Relaxed point defects in Zr6O11 (Pmm2)

Each is one defect in a periodic cell, named by the atoms that it adds and removes. Nearby atoms may have rearranged, and its site needn't be the most stable one. Unless it was free, the lattice is the bulk crystal's, which may come from another functional.

One interstitial O atom (O89Zr48, charge -4, atomic moments summing to 1.2 μB), loosely relaxed in r2SCAN:
137
Lattice="7.174 -7.2078 0 -7.174 -7.2078 0 0 0 -15.6119" pbc="T T T"
Zr -0.07 -7.174 -15.584
Zr 0.01 -14.367 -15.429
Zr 3.587 -3.686 -15.362
O -0.381 -8.988 -14.765
O 0.392 -5.389 -14.746
O 0.223 -1.881 -14.676
O 0.021 -12.495 -14.562
O 3.82 -8.992 -14.594
O -3.571 -8.944 -14.596
O -3.682 -5.309 -14.588
O 3.707 -5.624 -14.518
O 1.666 -10.558 -14.207
O -1.589 -3.76 -14.223
O 1.776 -7.396 -14.131
O -1.793 -7.043 -14.068
O -5.353 -7.115 -14.01
O -1.918 -10.848 -13.884
O 2.127 -3.661 -13.762
O 5.961 -7.306 -13.57
Zr 1.812 -12.314 -13.131
Zr 1.788 -5.575 -13.055
Zr -1.74 -2.06 -13.053
Zr -5.406 -8.936 -13.025
Zr -1.753 -8.942 -13.048
Zr -1.738 -12.647 -12.858
Zr 2.158 -9.024 -12.818
Zr -2.03 -5.346 -12.849
O 0.068 -2.503 -12.158
O 0.149 -9.01 -12.132
O -0.042 -5.457 -12.077
O -3.603 -9.187 -11.991
O 3.878 -8.254 -12.036
O 0.165 -12.485 -11.915
O -3.832 -5.712 -11.881
O 3.55 -5.304 -11.9
O -5.53 -7.632 -11.342
Zr -0.202 -7.26 -10.664
Zr -3.214 -10.752 -10.552
Zr -0.06 -10.68 -10.556
Zr -3.435 -7.382 -10.539
Zr -3.572 -3.835 -10.46
Zr -0.192 -3.739 -10.467
Zr 3.634 -7.038 -10.377
Zr -0.031 -14.23 -10.333
O -0.471 -1.763 -9.708
O 3.666 -9.057 -9.537
O 0.237 -8.904 -9.434
O 0.035 -5.609 -9.37
O 0.039 -12.48 -9.318
O -3.742 -9.089 -9.283
O -3.745 -5.63 -9.323
O 3.552 -5.132 -9.262
O -1.83 -7.289 -8.982
O 1.935 -10.828 -8.897
O -1.682 -10.744 -8.919
O -1.841 -3.752 -8.94
O 2.136 -7.145 -8.817
O 5.29 -7.097 -8.815
O 1.338 -3.522 -8.814
O -5.771 -7.271 -8.702
Zr 1.828 -8.983 -7.975
Zr 5.339 -9.049 -8.028
Zr 1.751 -5.337 -7.954
Zr 1.767 -12.604 -7.88
Zr -1.804 -9.005 -7.867
Zr -1.806 -5.513 -7.892
Zr -1.849 -12.546 -7.798
Zr 1.812 -1.823 -7.804
O 0.006 -9.064 -6.862
O -0.094 -1.796 -6.875
O 3.601 -8.998 -6.835
O -3.588 -5.465 -6.769
O -0.028 -5.391 -6.8
O -0.023 -12.602 -6.741
O -3.563 -8.999 -6.744
O 3.525 -5.362 -6.725
O -1.819 -10.816 -6.264
O 1.798 -10.849 -6.302
O -1.785 -7.226 -6.329
O 1.758 -7.231 -6.293
O -1.833 -3.628 -6.347
O -5.396 -7.254 -6.184
O 5.337 -7.114 -6.212
O 1.776 -3.536 -6.244
Zr 0.015 -10.821 -5.272
Zr 3.585 -10.79 -5.297
Zr 0.003 -7.174 -5.278
Zr 3.529 -7.185 -5.273
Zr -0.069 -3.57 -5.305
Zr -3.592 -7.187 -5.238
Zr 7.129 -7.181 -5.244
Zr 3.563 -3.613 -5.213
O -0.007 -8.994 -4.263
O -0.02 -12.61 -4.162
O -3.587 -9.005 -4.176
O 3.535 -8.998 -4.228
O -3.582 -5.375 -4.194
O -0.025 -5.376 -4.239
O 3.569 -5.4 -4.153
O -0.024 -1.783 -4.241
O 1.749 -10.818 -3.699
O -1.81 -7.194 -3.699
O 1.755 -7.176 -3.702
O -1.817 -3.57 -3.728
O -1.818 -10.809 -3.633
O -5.363 -7.193 -3.609
O 5.372 -7.196 -3.553
O 1.807 -3.586 -3.621
Zr 1.737 -9.002 -2.701
Zr -1.854 -5.386 -2.671
Zr 1.738 -12.599 -2.609
Zr -5.366 -8.99 -2.594
Zr -1.861 -8.982 -2.643
Zr 1.777 -5.387 -2.631
Zr 5.342 -5.371 -2.57
Zr -1.8 -1.811 -2.626
O -0.056 -9.123 -1.685
O -0.041 -5.277 -1.667
O -0.004 -1.927 -1.655
O -0.04 -12.568 -1.559
O 3.53 -8.943 -1.621
O -3.593 -8.845 -1.587
O 3.544 -5.582 -1.563
O -3.623 -5.419 -1.591
O 1.799 -10.799 -1.109
O 1.653 -7.252 -1.144
O -1.788 -7.124 -1.099
O -1.876 -3.568 -1.143
O -1.916 -10.866 -1
O -5.448 -7.185 -1.006
O 1.901 -3.614 -0.965
O 5.401 -7.283 -0.826
Zr -0.023 -10.75 -0.067
Zr 3.432 -7.264 -0.106
Zr -0.041 -3.628 -0.118
Zr 3.568 -10.77 -0.012
Zr -3.62 -7.175 -0.009

One interstitial O atom (O89Zr48, charge +1, atomic moments summing to 0.6 μB), loosely relaxed in r2SCAN:
137
Lattice="7.174 -7.2078 0 -7.174 -7.2078 0 0 0 -15.6119" pbc="T T T"
O -0.084 -12.671 -14.579
O -0.05 -9.094 -14.598
O 3.582 -9.098 -14.597
O -3.622 -9.023 -14.603
O -3.553 -5.456 -14.577
O 0.001 -5.495 -14.597
O 3.546 -5.497 -14.6
O -0.001 -1.814 -14.601
O -5.399 -7.206 -14.162
O 1.771 -7.317 -14.059
O -1.873 -10.883 -13.979
O 1.763 -10.896 -13.979
O -1.756 -3.673 -13.981
O 1.776 -3.665 -14.028
O -1.801 -7.278 -13.926
O 5.328 -7.284 -13.924
Zr -5.394 -8.985 -13.157
Zr 1.78 -5.546 -13.153
Zr -1.891 -9.108 -13.005
Zr 1.782 -9.097 -12.995
Zr -5.392 -5.465 -13.009
Zr -1.787 -5.478 -13.012
Zr 5.349 -5.482 -13.014
Zr -1.719 -1.902 -13.001
O -0.011 -12.547 -11.958
O -3.765 -9.57 -12.035
O -0.057 -9.032 -12.007
O 3.617 -9.039 -12.006
O -3.602 -5.338 -11.956
O 0.152 -2.367 -12.035
O 0.088 -5.33 -11.932
O 3.472 -5.329 -11.931
O -5.393 -7.311 -11.549
Zr 0.08 -10.698 -10.493
Zr 3.479 -10.698 -10.491
Zr 0.035 -7.182 -10.47
Zr 3.521 -7.179 -10.47
Zr -3.314 -10.797 -10.365
Zr -0.295 -3.589 -10.36
Zr -0.023 -14.26 -10.344
Zr -3.588 -7.053 -10.343
O -3.601 -8.955 -9.456
O -0.011 -1.746 -9.457
O 0.045 -12.516 -9.358
O -0.054 -8.917 -9.376
O 3.62 -8.915 -9.377
O -0.072 -5.414 -9.369
O 3.635 -5.413 -9.37
O -3.653 -5.311 -9.357
O 1.781 -3.598 -9.077
O 1.783 -7.14 -8.967
O -1.81 -10.758 -8.899
O 1.784 -10.709 -8.915
O -5.393 -7.147 -8.881
O -1.908 -7.139 -8.91
O 5.475 -7.136 -8.908
O -1.8 -3.55 -8.897
Zr 1.78 -1.805 -7.95
Zr 1.781 -8.928 -7.858
Zr 1.781 -5.329 -7.905
Zr -1.812 -12.572 -7.821
Zr 1.781 -12.528 -7.826
Zr -1.806 -8.925 -7.847
Zr 5.367 -8.924 -7.849
Zr -1.8 -5.365 -7.821
O -0.021 -12.562 -6.777
O -3.619 -8.958 -6.847
O -0.01 -8.961 -6.802
O 3.573 -8.962 -6.803
O -3.591 -5.356 -6.776
O 0 -5.355 -6.807
O 3.562 -5.352 -6.807
O 0.005 -1.751 -6.847
O 1.78 -3.559 -6.371
O -1.81 -10.761 -6.288
O 1.781 -10.779 -6.289
O -1.799 -7.169 -6.3
O 1.782 -7.17 -6.312
O 5.361 -7.167 -6.3
O -5.393 -7.132 -6.29
O -1.802 -3.556 -6.287
Zr 0.005 -14.389 -5.255
Zr -3.617 -7.181 -5.256
Zr -0.002 -3.583 -5.267
Zr 3.563 -3.582 -5.268
Zr -0.016 -10.796 -5.237
Zr 3.578 -10.796 -5.237
Zr -0.002 -7.19 -5.244
Zr 3.565 -7.191 -5.243
O -0.007 -12.596 -4.193
O -3.592 -8.99 -4.227
O -0.001 -8.986 -4.206
O 3.567 -8.987 -4.206
O -3.603 -5.389 -4.192
O -0.014 -5.378 -4.214
O 3.579 -5.378 -4.215
O -0.02 -1.783 -4.228
O -1.797 -10.795 -3.661
O 1.783 -10.797 -3.657
O -5.393 -7.2 -3.692
O -1.795 -7.192 -3.658
O 1.783 -7.185 -3.678
O 5.359 -7.191 -3.658
O -1.812 -3.589 -3.66
O 1.782 -3.588 -3.703
Zr -5.391 -8.994 -2.656
Zr 1.782 -12.605 -2.647
Zr -1.809 -8.991 -2.64
Zr 1.781 -8.986 -2.646
Zr 5.372 -8.991 -2.641
Zr -1.793 -5.385 -2.637
Zr 1.781 -5.378 -2.644
Zr 5.356 -5.384 -2.637
O -0.019 -12.645 -1.589
O -3.602 -9.023 -1.607
O -0.011 -9.032 -1.597
O 3.573 -9.036 -1.598
O -3.592 -5.433 -1.588
O -0.004 -5.406 -1.596
O 3.566 -5.403 -1.597
O -0.008 -1.811 -1.607
O -5.391 -7.223 -1.108
O 1.781 -7.247 -1.055
O 1.779 -10.864 -1.018
O -1.812 -10.842 -1.021
O -1.797 -7.239 -1.019
O 5.357 -7.242 -1.02
O -1.799 -3.632 -1.02
O 1.78 -3.62 -1.048
Zr -3.614 -7.224 -0.055
Zr 0.007 -0.018 -0.062
Zr -0.02 -10.879 -0.008
Zr -0.007 -7.319 -0.023
Zr 3.571 -7.322 -0.02
Zr -3.593 -3.67 -0.012
Zr -0.002 -3.671 -0.005
Zr 3.566 -3.672 -0.006

One interstitial O atom (O89Zr48, charge +3, atomic moments summing to 0.6 μB), loosely relaxed in r2SCAN:
137
Lattice="7.174 -7.2078 0 -7.174 -7.2078 0 0 0 -15.6119" pbc="T T T"
Zr -0.014 -3.46 -15.601
O -0.072 -12.564 -14.601
O -0.029 -8.904 -14.563
O 3.573 -8.916 -14.566
O -3.559 -5.344 -14.604
O 0.004 -5.31 -14.625
O 3.539 -5.3 -14.625
O -3.559 -8.858 -14.543
O -0.073 -1.633 -14.538
O -5.393 -7.102 -14.25
O 1.779 -7.115 -14.163
O -1.828 -10.688 -13.976
O 1.765 -10.721 -14.038
O -1.789 -3.479 -13.976
O 1.762 -3.437 -13.989
O -1.736 -7.086 -13.807
O 5.221 -7.085 -13.797
Zr 1.775 -12.575 -13.174
Zr 1.776 -8.837 -13.152
Zr 1.774 -5.347 -13.19
Zr -5.399 -8.798 -13.132
Zr -1.807 -12.44 -12.989
Zr -1.816 -8.9 -12.972
Zr 5.366 -8.899 -12.972
Zr -1.818 -5.233 -12.993
O 0.131 -12.023 -12.067
O -3.755 -4.81 -12.07
O 0.114 -4.912 -12.038
O 3.433 -4.912 -12.037
O -3.745 -9.166 -11.876
O 0.114 -9.084 -11.878
O 3.438 -9.084 -11.878
O 0.12 -1.955 -11.875
O -5.396 -7.077 -11.61
Zr -3.377 -10.918 -10.368
Zr -0.233 -10.905 -10.357
Zr -0.028 -7.417 -10.367
Zr 3.578 -7.413 -10.367
Zr -3.393 -3.697 -10.355
Zr -0.24 -3.712 -10.366
Zr -3.599 -7.419 -10.339
Zr -0.02 -0.21 -10.339
O 0.022 -12.749 -9.451
O -3.641 -5.543 -9.454
O -0.023 -5.551 -9.428
O 3.577 -5.551 -9.427
O -3.581 -9.124 -9.27
O -0.062 -9.099 -9.27
O 3.619 -9.097 -9.273
O -0.039 -1.917 -9.272
O 1.78 -10.879 -9.076
O 1.777 -3.709 -9.067
O 1.779 -7.354 -8.99
O -1.805 -10.934 -8.919
O -5.396 -7.365 -8.931
O -1.842 -7.319 -8.95
O 5.399 -7.318 -8.949
O -1.814 -3.727 -8.922
Zr -5.395 -5.491 -7.924
Zr 1.78 -5.503 -7.933
Zr 1.779 -9.152 -7.846
Zr -1.812 -9.084 -7.752
Zr -1.797 -5.562 -7.834
Zr 5.358 -5.562 -7.833
Zr 1.78 -1.971 -7.843
Zr -1.801 -1.875 -7.754
O -3.592 -5.484 -6.85
O -0.022 -12.69 -6.849
O 3.557 -9.093 -6.751
O -0.011 -5.498 -6.84
O 3.571 -5.5 -6.838
O -3.623 -9.083 -6.741
O 0.003 -9.094 -6.75
O 0.009 -1.875 -6.742
O 1.781 -10.906 -6.373
O 1.781 -3.702 -6.361
O -1.814 -10.864 -6.306
O -1.805 -7.303 -6.323
O 1.78 -7.277 -6.343
O 5.366 -7.303 -6.323
O -5.394 -7.243 -6.329
O -1.799 -3.657 -6.307
Zr -0.008 -10.839 -5.253
Zr -3.606 -3.631 -5.253
Zr 0.012 -7.25 -5.246
Zr 3.547 -7.25 -5.249
Zr -3.631 -7.248 -5.248
Zr -0.006 -3.633 -5.241
Zr 3.566 -3.632 -5.239
Zr 0.017 -0.041 -5.246
O 0.002 -12.645 -4.231
O -3.598 -9.047 -4.177
O -0.02 -9.047 -4.183
O 3.588 -9.046 -4.185
O -3.608 -5.438 -4.231
O -0.007 -5.443 -4.228
O 3.577 -5.446 -4.226
O -0.006 -1.841 -4.176
O -1.805 -10.839 -3.677
O 1.786 -10.821 -3.713
O -5.39 -7.238 -3.728
O -1.804 -7.23 -3.664
O 1.783 -7.24 -3.718
O 5.377 -7.231 -3.662
O -1.799 -3.631 -3.678
O 1.788 -3.629 -3.693
Zr -5.384 -5.428 -2.695
Zr 1.789 -5.444 -2.665
Zr -1.794 -9.045 -2.645
Zr 1.788 -9.036 -2.641
Zr -1.789 -5.432 -2.647
Zr 5.363 -5.432 -2.647
Zr -1.806 -1.838 -2.645
Zr 1.789 -1.831 -2.649
O 0 -12.587 -1.618
O -3.588 -8.967 -1.57
O -0.007 -8.972 -1.575
O 3.582 -8.986 -1.578
O -3.597 -5.364 -1.616
O 0.005 -5.386 -1.618
O 3.571 -5.368 -1.614
O -0.01 -1.747 -1.567
O -5.377 -7.163 -1.166
O 1.794 -7.172 -1.109
O -1.802 -10.757 -1.022
O 1.78 -10.76 -1.049
O -1.795 -7.143 -1.008
O 5.365 -7.143 -1.004
O -1.792 -3.551 -1.023
O 1.78 -3.517 -1.021
Zr 0.032 -14.315 -0.122
Zr -3.615 -7.109 -0.1
Zr 0.013 -7.111 -0.069
Zr -3.59 -10.674 -0.004
Zr -0.007 -10.712 -0.007
Zr 3.577 -10.713 -0.021
Zr 3.572 -7.109 -0.048

One interstitial O atom (O89Zr48, charge -1, atomic moments summing to 0.5 μB), relaxed in r2SCAN:
137
Lattice="7.174 -7.2078 0 -7.174 -7.2078 0 0 0 -15.6119" pbc="T T T"
Zr -0.007 -10.855 -15.605
Zr 0.005 -7.288 -15.601
Zr 3.582 -7.289 -15.601
Zr 0.016 -3.68 -15.603
Zr 3.572 -3.68 -15.603
Zr -3.58 -3.647 -15.605
O -0.013 -12.665 -14.582
O 0 -9.07 -14.594
O 3.587 -9.07 -14.593
O -3.6 -9.036 -14.614
O -3.573 -5.457 -14.583
O -0.007 -5.475 -14.599
O 3.594 -5.475 -14.6
O 0.014 -1.828 -14.614
O -5.38 -7.228 -14.152
O -1.791 -10.881 -13.989
O 1.793 -10.879 -13.989
O -1.806 -7.281 -13.98
O 1.794 -7.267 -13.998
O 5.392 -7.281 -13.98
O -1.795 -3.673 -13.99
O 1.793 -3.663 -14.041
Zr -5.381 -9.001 -13.121
Zr -1.899 -9.102 -13
Zr 1.793 -9.072 -12.956
Zr -5.381 -5.451 -13.014
Zr -1.827 -5.496 -13.013
Zr 1.793 -5.494 -13.03
Zr 5.413 -5.496 -13.013
Zr -1.688 -1.895 -13
O -3.726 -9.624 -12.095
O 0.138 -2.417 -12.095
O -0.076 -8.999 -12.021
O 3.663 -9 -12.021
O -0.032 -5.479 -11.99
O 3.619 -5.48 -11.99
O 0.021 -12.537 -11.937
O -3.608 -5.331 -11.937
O -5.382 -7.33 -11.548
Zr 0.186 -7.237 -10.553
Zr 3.4 -7.237 -10.552
Zr 0.149 -10.642 -10.51
Zr 3.438 -10.642 -10.51
Zr -3.456 -10.845 -10.391
Zr -0.132 -3.638 -10.39
Zr -0.002 -14.239 -10.327
Zr -3.586 -7.032 -10.327
O -3.728 -8.964 -9.535
O 0.135 -1.757 -9.534
O 0.034 -12.444 -9.357
O -0.051 -5.498 -9.371
O 3.636 -5.497 -9.371
O -3.623 -5.237 -9.357
O -0.17 -8.93 -9.327
O 3.755 -8.93 -9.326
O 1.793 -7.189 -8.957
O 1.793 -10.696 -8.909
O -5.382 -7.089 -8.86
O 1.792 -3.637 -8.919
O -1.977 -10.761 -8.836
O -2.052 -7.154 -8.837
O 5.635 -7.153 -8.838
O -1.613 -3.555 -8.837
Zr -5.38 -8.994 -7.966
Zr -1.813 -12.57 -7.864
Zr 1.794 -8.939 -7.871
Zr -1.774 -5.363 -7.864
Zr 1.794 -5.379 -7.864
Zr 1.793 -12.516 -7.803
Zr -1.777 -8.95 -7.832
Zr 5.365 -8.95 -7.833
O -0.033 -12.556 -6.768
O 0.028 -8.972 -6.775
O 3.56 -8.974 -6.775
O -3.631 -8.944 -6.844
O -0.003 -5.361 -6.782
O 3.59 -5.359 -6.782
O -3.554 -5.348 -6.768
O 0.043 -1.737 -6.843
O 1.794 -10.813 -6.269
O -1.796 -10.723 -6.253
O -1.774 -7.203 -6.263
O 1.794 -7.153 -6.296
O 5.361 -7.203 -6.263
O -5.38 -7.078 -6.273
O 1.794 -3.584 -6.308
O -1.79 -3.517 -6.254
Zr 0.01 -14.389 -5.267
Zr -3.601 -10.786 -5.263
Zr -3.596 -7.181 -5.267
Zr 0.014 -3.579 -5.263
Zr -0.005 -10.8 -5.227
Zr 3.593 -10.8 -5.227
Zr 0.009 -7.188 -5.228
Zr 3.58 -7.188 -5.228
O 0.003 -12.602 -4.181
O -3.567 -8.985 -4.222
O 0.011 -8.989 -4.186
O 3.576 -8.989 -4.186
O -3.589 -5.394 -4.181
O 0.01 -5.373 -4.197
O 3.578 -5.373 -4.197
O -0.018 -1.777 -4.222
O -5.38 -7.201 -3.685
O 1.793 -7.188 -3.655
O 1.794 -3.575 -3.676
O -1.779 -10.8 -3.641
O 1.793 -10.8 -3.644
O -1.77 -7.186 -3.645
O 5.358 -7.186 -3.644
O -1.808 -3.592 -3.641
Zr -1.802 -12.595 -2.62
Zr 1.794 -12.61 -2.636
Zr -5.38 -8.984 -2.645
Zr -1.791 -8.99 -2.634
Zr 1.793 -8.995 -2.623
Zr 5.379 -8.99 -2.634
Zr -1.785 -5.387 -2.621
Zr 1.794 -5.372 -2.641
O -0.006 -12.634 -1.582
O -3.587 -8.999 -1.609
O -0.001 -9.032 -1.585
O 3.588 -9.032 -1.585
O -3.581 -5.425 -1.582
O 0.013 -5.397 -1.59
O 3.575 -5.398 -1.59
O 0.001 -1.79 -1.609
O -5.38 -7.212 -1.099
O -1.802 -10.832 -1.015
O 1.794 -10.846 -1.018
O -1.778 -7.223 -1.026
O 1.794 -7.245 -1.029
O 5.366 -7.223 -1.025
O -1.784 -3.623 -1.015
O 1.794 -3.607 -1.049
Zr -3.597 -7.235 -0.042
Zr 0.011 -0.027 -0.043

One interstitial O atom (O89Zr48, charge -3, atomic moments summing to 0.5 μB), loosely relaxed in r2SCAN:
137
Lattice="7.174 -7.2078 0 -7.174 -7.2078 0 0 0 -15.6119" pbc="T T T"
Zr -3.58 -7.161 -15.594
Zr 0.014 -14.342 -15.54
Zr 3.583 -3.626 -15.442
O -0.386 -8.972 -14.735
O 0.241 -5.419 -14.685
O -0.02 -12.517 -14.583
O 3.718 -9.042 -14.607
O -3.633 -8.943 -14.577
O 3.582 -5.523 -14.562
O -3.683 -5.287 -14.589
O 0.111 -1.802 -14.622
O -1.617 -3.682 -14.187
O 1.611 -10.606 -14.149
O 1.749 -7.362 -14.087
O 5.564 -7.235 -13.97
O -5.414 -7.112 -14.019
O -1.903 -7.069 -14.007
O -1.951 -10.834 -13.879
O 1.945 -3.627 -13.868
Zr 1.809 -12.354 -13.113
Zr 1.766 -5.544 -13.066
Zr -1.765 -1.918 -13.082
Zr -5.443 -8.93 -13.037
Zr -1.792 -8.937 -13.036
Zr 5.411 -5.446 -12.935
Zr -1.991 -5.296 -12.9
Zr 2.098 -9.032 -12.845
O 0.104 -9.025 -12.102
O 3.792 -8.168 -12.145
O -0.018 -2.474 -12.119
O 0.108 -12.499 -11.954
O -3.642 -9.199 -11.994
O -0.046 -5.45 -12.037
O -3.766 -5.726 -11.909
O 3.55 -5.268 -11.939
O -5.545 -7.59 -11.369
Zr -0.107 -10.683 -10.555
Zr -0.186 -7.29 -10.64
Zr -3.256 -10.772 -10.546
Zr -3.472 -7.378 -10.513
Zr 3.639 -7.096 -10.405
Zr -3.618 -3.815 -10.436
Zr -0.118 -3.724 -10.422
Zr -0.024 -14.237 -10.316
O 3.818 -9.079 -9.67
O -0.308 -1.788 -9.612
O 0.181 -8.928 -9.362
O -3.73 -5.6 -9.367
O 0.028 -5.633 -9.381
O 0.058 -12.468 -9.338
O -3.771 -9.097 -9.295
O 3.568 -5.204 -9.296
O -1.867 -7.263 -8.974
O -1.72 -10.769 -8.919
O 5.347 -7.113 -8.858
O -1.783 -3.762 -8.924
O 1.987 -10.795 -8.847
O 2.155 -7.228 -8.805
O 1.396 -3.589 -8.794
O -5.689 -7.25 -8.715
Zr 1.772 -5.412 -7.955
Zr -1.814 -1.854 -8.034
Zr 1.776 -12.602 -7.869
Zr -1.815 -9.005 -7.912
Zr 1.755 -9.008 -7.861
Zr -1.777 -5.494 -7.833
Zr 5.316 -5.364 -7.79
Zr 1.798 -1.836 -7.806
O 3.621 -9.029 -6.881
O -0.009 -12.613 -6.756
O -0.05 -9.057 -6.808
O -3.555 -9.006 -6.756
O -3.597 -5.437 -6.781
O 0.015 -5.419 -6.787
O -0.097 -1.78 -6.847
O 3.502 -5.381 -6.738
O -1.825 -10.868 -6.26
O 1.779 -10.807 -6.27
O 1.757 -7.291 -6.264
O -1.789 -7.193 -6.307
O 5.335 -7.1 -6.257
O -1.807 -3.664 -6.325
O -5.385 -7.261 -6.189
O 1.777 -3.503 -6.22
Zr 3.55 -7.191 -5.265
Zr 7.129 -7.196 -5.268
Zr -3.587 -3.603 -5.285
Zr -0.048 -3.58 -5.274
Zr -0.01 -10.832 -5.241
Zr -3.592 -7.207 -5.227
Zr -0.009 -7.199 -5.237
Zr 3.563 -3.605 -5.215
O -0.008 -12.631 -4.168
O -3.573 -9.014 -4.162
O 0.019 -9.014 -4.223
O 3.531 -9.003 -4.248
O -3.556 -5.396 -4.198
O -0.037 -5.382 -4.217
O 3.582 -5.403 -4.164
O -0.007 -1.786 -4.215
O 1.783 -10.832 -3.674
O -1.782 -7.217 -3.667
O 1.764 -7.178 -3.667
O -1.808 -3.571 -3.707
O -1.786 -10.813 -3.628
O -5.341 -7.202 -3.615
O 5.362 -7.209 -3.642
O 1.805 -3.595 -3.61
Zr 1.788 -9.013 -2.682
Zr -1.792 -5.393 -2.663
Zr 1.779 -12.614 -2.61
Zr -5.348 -8.995 -2.595
Zr -1.826 -9.007 -2.606
Zr 1.816 -5.395 -2.61
Zr 5.368 -5.41 -2.598
Zr -1.75 -1.796 -2.633
O -0.017 -12.581 -1.569
O -0.009 -9.045 -1.642
O 3.593 -9.005 -1.628
O -3.581 -8.904 -1.555
O 3.584 -5.502 -1.564
O -3.58 -5.369 -1.595
O 0.009 -5.358 -1.628
O 0.029 -1.837 -1.606
O 1.8 -10.79 -1.086
O 1.776 -7.256 -1.078
O -1.79 -7.134 -1.056
O -1.781 -3.585 -1.119
O -1.869 -10.822 -0.998
O 5.405 -7.241 -1.009
O -5.39 -7.146 -1.02
O 1.868 -3.606 -0.981
Zr 3.613 -10.781 -0.084
Zr -0.003 -10.739 -0.044
Zr 0 -7.198 -0.011
Zr 3.565 -7.24 -0.042
Zr 0.003 -3.62 -0.033

Zr in place of one O atom (O87Zr49, charge +2), loosely relaxed in r2SCAN:
136
Lattice="7.174 -7.2078 0 -7.174 -7.2078 0 0 0 -15.6119" pbc="T T T"
Zr 0 -10.932 -15.595
Zr 0 -3.647 -15.595
Zr -3.572 -7.326 -15.539
Zr 3.572 -7.326 -15.539
O 0 -1.769 -14.655
O -3.538 -9.156 -14.565
O 3.538 -9.155 -14.565
O 0 -9.053 -14.584
O -3.607 -5.453 -14.611
O 0 -5.498 -14.59
O 3.607 -5.453 -14.611
O 0 -12.796 -14.512
O -1.706 -10.855 -14.074
O 1.706 -10.854 -14.074
O -1.781 -3.746 -14.139
O 1.781 -3.746 -14.139
O -1.829 -7.286 -13.99
O 1.828 -7.286 -13.99
O -5.142 -7.327 -13.776
O 5.141 -7.327 -13.777
Zr -1.736 -9.109 -13.054
Zr 1.735 -9.109 -13.053
Zr -1.771 -5.507 -13.046
Zr 1.771 -5.507 -13.046
Zr -5.238 -5.354 -13.035
Zr 5.238 -5.355 -13.034
Zr -1.955 -2.079 -13.011
Zr 1.954 -2.079 -13.011
Zr 0 -0.156 -12.963
O 0 -2.372 -12.19
O 0 -5.466 -11.98
O -3.465 -9.038 -11.868
O 3.464 -9.042 -11.869
O -0.001 -8.92 -11.911
O -3.537 -5.556 -11.912
O 3.538 -5.559 -11.913
Zr -3.629 -10.685 -10.376
Zr 3.628 -10.687 -10.377
Zr -3.394 -7.105 -10.369
Zr 0 -7.099 -10.442
Zr 3.394 -7.104 -10.368
Zr -0.001 -3.516 -10.448
Zr 0 -10.658 -10.331
Zr -0.001 -14.277 -10.051
O -3.578 -5.325 -9.361
O -0.001 -5.335 -9.388
O 3.577 -5.325 -9.361
O -0.001 -1.779 -9.36
O -0.001 -12.427 -9.304
O -3.596 -8.923 -9.33
O 0 -8.897 -9.334
O 3.594 -8.923 -9.331
O -1.801 -10.706 -8.923
O 1.8 -10.707 -8.923
O -5.381 -7.112 -8.919
O -1.824 -7.131 -8.901
O 1.823 -7.131 -8.901
O 5.379 -7.112 -8.92
O -1.819 -3.527 -8.928
O 1.818 -3.527 -8.928
Zr -1.817 -12.503 -7.812
Zr 1.817 -12.503 -7.812
Zr -5.366 -8.939 -7.824
Zr -1.795 -8.934 -7.804
Zr 1.795 -8.934 -7.804
Zr 5.365 -8.939 -7.825
Zr -1.786 -5.306 -7.84
Zr 1.786 -5.305 -7.84
O 0 -12.572 -6.776
O -3.583 -8.965 -6.757
O 0 -8.957 -6.76
O 3.583 -8.965 -6.757
O -3.566 -5.319 -6.778
O 0 -5.345 -6.792
O 3.566 -5.318 -6.778
O -0.001 -1.694 -6.806
O -1.792 -10.765 -6.301
O 1.792 -10.765 -6.301
O -1.792 -7.16 -6.285
O 1.792 -7.161 -6.285
O -5.359 -7.14 -6.299
O 5.359 -7.139 -6.3
O -1.781 -3.527 -6.322
O 1.781 -3.526 -6.321
Zr 0 -3.573 -5.253
Zr 0 -14.375 -5.24
Zr -3.597 -10.781 -5.232
Zr 0 -10.784 -5.229
Zr 3.597 -10.781 -5.232
Zr -3.586 -7.182 -5.23
Zr 0 -7.193 -5.22
Zr 3.586 -7.182 -5.23
O 0 -12.565 -4.184
O -3.603 -8.97 -4.176
O 0 -8.993 -4.175
O 3.603 -8.971 -4.176
O -3.596 -5.386 -4.2
O 0 -5.37 -4.197
O 3.596 -5.386 -4.2
O 0.001 -1.784 -4.231
O -1.818 -10.78 -3.682
O 1.818 -10.78 -3.682
O -5.403 -7.181 -3.667
O -1.781 -7.193 -3.656
O 1.781 -7.193 -3.656
O 5.404 -7.181 -3.667
O -1.807 -3.59 -3.712
O 1.808 -3.59 -3.712
Zr -1.818 -12.573 -2.651
Zr 1.818 -12.573 -2.65
Zr -5.357 -9.001 -2.67
Zr 5.357 -9.001 -2.669
Zr -1.774 -5.379 -2.651
Zr 1.774 -5.379 -2.651
Zr -1.789 -8.991 -2.617
Zr 1.789 -8.991 -2.617
O 0 -1.726 -1.666
O 0 -12.651 -1.583
O -3.588 -9.074 -1.567
O 3.588 -9.074 -1.567
O 0 -8.997 -1.577
O 0 -5.483 -1.584
O -3.557 -5.341 -1.621
O 3.558 -5.341 -1.621
O -1.767 -10.858 -1.062
O 1.767 -10.858 -1.062
O -1.737 -3.596 -1.11
O 1.737 -3.596 -1.11
O -1.827 -7.251 -1.016
O 1.827 -7.25 -1.016
O -5.303 -7.204 -1.032
O 5.303 -7.204 -1.032
Zr 0 -0.045 -0.246
Zr 0 -7.27 -0.055
Zr -3.554 -3.691 -0.117
Zr 3.554 -3.691 -0.117
